Relaxed structures: Pm-3m RuAl(110) on I-42d CdGeAs2(101)

6 cells of RuAl(110) on 2 of CdGeAs2(101), with [001] along [010]; the film is strained by +0.9% and +0.1% in the plane and −0.1% along its normal. The learned potential PET-MAD placed the film on the substrate, for up to three pairs of terminations. DFT then relaxed up to 6 Å on each side of the interface, with the rest of the substrate held and the rest of the film rigid, and the same atoms of each slab alone.

The interface (36 Al, 40 As, 20 Cd, 20 Ge and 36 Ru atoms), relaxed in r2SCAN+rVV10:
152
Lattice="5.96 0 0 0 12.7451 0 0 0 51.2" pbc="T T F"
As 0.977 7.256 6.688
Cd 2.906 5.736 7.168
Cd 2.511 8.999 7.959
As 1.268 11.304 8.214
As 4.722 4.447 8.373
Ge 0.043 6.516 8.809
As 1.612 2.264 9.179
Ge 2.651 0.144 9.366
As 4.61 8.47 9.482
Ge 3.029 4.044 10.134
Ge 5.907 10.433 10.096
As 1.523 5.924 10.682
As 4.539 12.382 10.71
Cd 0.113 1.718 11.355
Cd 2.962 7.969 11.475
As 4.316 3.532 12.127
As 1.303 9.923 12.088
Cd 0 5.48 12.762
Cd 2.98 11.852 12.762
As 1.49 1.129 13.572
As 4.47 7.501 13.572
Ge 2.98 2.99 14.079
Ge 0 9.363 14.079
As 1.661 4.932 14.738
As 4.641 11.304 14.738
Ge 0 0.501 15.396
Ge 2.98 6.873 15.396
As 4.47 2.362 15.904
As 1.49 8.735 15.904
Cd 0 4.384 16.713
Cd 2.98 10.756 16.713
As 4.299 6.325 17.372
As 1.319 12.698 17.372
Cd 2.98 1.894 18.03
Cd 0 8.267 18.03
As 1.49 3.916 18.84
As 4.47 10.288 18.84
Ge 2.98 5.777 19.347
Ge 0 12.15 19.347
As 4.641 1.346 20.006
As 1.661 7.719 20.006
Ge 0 3.288 20.664
Ge 2.98 9.66 20.664
As 4.47 5.149 21.172
As 1.49 11.522 21.172
Cd 2.98 0.798 21.981
Cd 0 7.171 21.981
As 1.319 2.74 22.64
As 4.299 9.112 22.64
Cd 2.98 4.681 23.299
Cd 0 11.054 23.299
As 4.47 0.33 24.108
As 1.49 6.703 24.108
Ge 0 2.192 24.616
Ge 2.98 8.564 24.616
As 4.641 4.133 25.274
As 1.661 10.506 25.274
Ge 0 6.075 25.933
Ge 2.98 12.448 25.933
As 1.49 1.564 26.44
As 4.47 7.937 26.44
Cd 2.98 3.585 27.25
Cd 0 9.958 27.25
As 1.368 5.539 27.874
As 4.216 11.846 27.901
Cd 5.703 1.207 28.365
Cd 2.817 7.616 28.419
As 4.392 3.222 29.393
As 1.465 9.422 29.589
Ge 0.067 4.915 29.814
Ge 3.077 11.282 30.033
As 1.105 12.702 30.204
Cd 5.407 11.215 31.628
As 5.519 6.569 31.708
Cd 3.81 3.987 31.755
Ge 1.059 8.652 31.941
As 3.994 8.734 31.91
As 1.102 3.917 32.002
As 3.954 0.88 32.129
Ge 1.089 1.287 32.168
Ru 5.56 4.929 33.709
Ru 2.531 9.036 33.842
Ru 5.489 9.232 33.809
Ru 2.531 0.623 34.041
Ru 5.496 0.584 33.963
Ru 2.483 4.816 33.981
Al 3.982 6.936 34.116
Al 1.089 11.243 34.136
Al 4.04 2.763 34.234
Al 1.06 6.962 34.164
Al 3.943 11.232 34.151
Al 1.023 2.726 34.326
Al 1.018 4.876 36.123
Al 4.032 4.875 36.11
Ru 5.495 7.006 36.113
Al 1.03 9.102 36.11
Al 4.016 9.103 36.114
Ru 5.506 11.221 36.148
Al 1.026 0.589 36.203
Al 4.021 0.59 36.185
Ru 2.54 2.737 36.232
Ru 5.495 2.739 36.214
Ru 2.527 6.971 36.163
Ru 2.519 11.2 36.183
Ru 5.504 4.867 38.239
Al 1.03 6.977 38.25
Ru 2.523 9.095 38.246
Ru 5.507 9.094 38.245
Ru 2.526 0.599 38.27
Ru 5.502 0.61 38.271
Al 1.036 2.737 38.293
Al 4.014 2.737 38.302
Ru 2.524 4.862 38.255
Al 4.018 6.978 38.254
Al 1.025 11.223 38.268
Al 4.023 11.22 38.26
Al 1.034 0.605 40.352
Al 4.014 0.605 40.352
Ru 2.524 2.73 40.368
Ru 5.504 2.73 40.368
Al 1.034 4.853 40.352
Al 4.014 4.853 40.352
Ru 2.524 6.978 40.368
Ru 5.504 6.978 40.368
Al 1.034 9.102 40.352
Al 4.014 9.102 40.352
Ru 2.524 11.226 40.368
Ru 5.504 11.226 40.368
Ru 2.525 0.602 42.431
Ru 5.505 0.602 42.431
Ru 2.525 4.851 42.431
Ru 5.505 4.851 42.431
Ru 2.525 9.099 42.431
Ru 5.505 9.099 42.431
Al 1.034 2.727 42.465
Al 4.014 2.727 42.465
Al 1.034 6.975 42.465
Al 4.014 6.975 42.465
Al 1.034 11.223 42.465
Al 4.014 11.223 42.465
Al 1.036 0.604 44.499
Al 4.016 0.604 44.499
Ru 2.526 2.728 44.528
Ru 5.506 2.728 44.528
Al 1.036 4.852 44.499
Al 4.016 4.852 44.499
Ru 2.526 6.976 44.528
Ru 5.506 6.976 44.528
Al 1.036 9.101 44.499
Al 4.016 9.101 44.499
Ru 2.526 11.225 44.528
Ru 5.506 11.225 44.528

The slab of I-42d CdGeAs2(101) alone (40 As, 20 Cd and 20 Ge atoms), relaxed in r2SCAN+rVV10:
80
Lattice="5.96 0 0 0 12.7451 0 0 0 40.32" pbc="T T F"
As 0.977 7.256 6.844
Cd 2.906 5.736 7.324
Cd 2.511 8.999 8.116
As 1.268 11.304 8.371
As 4.722 4.447 8.53
Ge 0.043 6.516 8.965
As 1.612 2.264 9.335
Ge 2.651 0.144 9.523
As 4.61 8.47 9.638
Ge 3.029 4.044 10.29
Ge 5.907 10.433 10.252
As 1.523 5.924 10.838
As 4.539 12.382 10.866
Cd 0.113 1.718 11.512
Cd 2.962 7.969 11.631
As 1.303 9.923 12.245
As 4.316 3.532 12.284
Cd 0 5.48 12.918
Cd 2.98 11.852 12.918
As 1.49 1.129 13.728
As 4.47 7.501 13.728
Ge 2.98 2.99 14.236
Ge 0 9.363 14.236
As 1.661 4.932 14.894
As 4.641 11.304 14.894
Ge 0 0.501 15.553
Ge 2.98 6.873 15.553
As 4.47 2.362 16.06
As 1.49 8.735 16.06
Cd 0 4.384 16.87
Cd 2.98 10.756 16.87
As 4.299 6.325 17.528
As 1.319 12.698 17.528
Cd 2.98 1.894 18.187
Cd 0 8.267 18.187
As 1.49 3.916 18.996
As 4.47 10.288 18.996
Ge 2.98 5.777 19.504
Ge 0 12.15 19.504
As 4.641 1.346 20.162
As 1.661 7.719 20.162
Ge 0 3.288 20.821
Ge 2.98 9.66 20.821
As 4.47 5.149 21.328
As 1.49 11.522 21.328
Cd 2.98 0.798 22.138
Cd 0 7.171 22.138
As 1.319 2.74 22.796
As 4.299 9.112 22.796
Cd 2.98 4.681 23.455
Cd 0 11.054 23.455
As 4.47 0.33 24.264
As 1.49 6.703 24.264
Ge 0 2.192 24.772
Ge 2.98 8.564 24.772
As 4.641 4.133 25.43
As 1.661 10.506 25.43
Ge 0 6.075 26.089
Ge 2.98 12.448 26.089
As 1.49 1.564 26.596
As 4.47 7.937 26.596
Cd 2.98 3.585 27.406
Cd 0 9.958 27.406
As 1.329 5.536 28.049
As 4.279 11.891 28.08
Cd 5.954 1.093 28.698
Cd 3.1 7.343 28.81
As 4.497 3.124 29.491
As 1.574 9.434 29.465
Ge 0.042 4.998 30.037
Ge 2.925 11.395 30.057
As 1.616 0.588 30.712
Ge 5.633 8.927 30.771
As 4.6 6.802 30.973
Ge 3.014 2.532 31.357
As 1.741 4.606 31.793
As 4.24 10.506 31.929
Cd 5.469 0.076 32.219
Cd 5.876 3.334 33.005
As 3.941 1.821 33.494

The strained slab of Pm-3m RuAl(110) alone (36 Al and 36 Ru atoms), relaxed in r2SCAN+rVV10:
72
Lattice="5.96 0 0 0 12.7451 0 0 0 24" pbc="T T F"
Ru 2.532 0.593 6.77
Ru 5.511 0.593 6.77
Al 1.041 2.716 6.778
Al 4.021 2.719 6.777
Ru 2.529 4.842 6.769
Ru 5.513 4.842 6.77
Al 1.041 6.968 6.778
Al 4.021 6.964 6.777
Ru 2.533 9.09 6.77
Ru 5.51 9.09 6.769
Al 1.041 11.214 6.777
Al 4.021 11.215 6.778
Al 1.041 0.592 8.851
Al 4.021 0.592 8.851
Ru 2.531 2.716 8.861
Ru 5.511 2.716 8.861
Al 1.041 4.84 8.851
Al 4.021 4.84 8.85
Ru 2.531 6.964 8.861
Ru 5.511 6.964 8.861
Al 1.041 9.088 8.85
Al 4.021 9.088 8.851
Ru 2.531 11.213 8.861
Ru 5.511 11.213 8.861
Ru 2.531 0.593 10.942
Ru 5.511 0.593 10.942
Al 1.041 2.717 10.947
Al 4.021 2.717 10.948
Ru 2.531 4.841 10.942
Ru 5.511 4.841 10.942
Al 1.041 6.965 10.947
Al 4.021 6.966 10.948
Ru 2.531 9.089 10.942
Ru 5.511 9.089 10.942
Al 1.041 11.214 10.948
Al 4.021 11.214 10.947
Al 1.041 0.593 13.038
Al 4.021 0.593 13.038
Al 1.041 4.842 13.038
Al 4.021 4.842 13.038
Al 1.041 9.09 13.038
Al 4.021 9.09 13.038
Ru 2.531 2.718 13.054
Ru 5.511 2.718 13.054
Ru 2.531 6.966 13.054
Ru 5.511 6.966 13.054
Ru 2.531 11.215 13.054
Ru 5.511 11.215 13.054
Ru 2.531 0.591 15.118
Ru 5.511 0.591 15.118
Ru 2.531 4.839 15.118
Ru 5.511 4.839 15.118
Ru 2.531 9.088 15.118
Ru 5.511 9.088 15.118
Al 1.041 2.715 15.151
Al 4.021 2.715 15.151
Al 1.041 6.963 15.151
Al 4.021 6.963 15.151
Al 1.041 11.212 15.151
Al 4.021 11.212 15.151
Al 1.042 0.592 17.185
Al 4.022 0.592 17.185
Ru 2.533 2.716 17.214
Ru 5.513 2.716 17.214
Al 1.042 4.84 17.185
Al 4.022 4.84 17.185
Ru 2.533 6.965 17.214
Ru 5.513 6.965 17.214
Al 1.042 9.089 17.185
Al 4.022 9.089 17.185
Ru 2.533 11.213 17.214
Ru 5.513 11.213 17.214
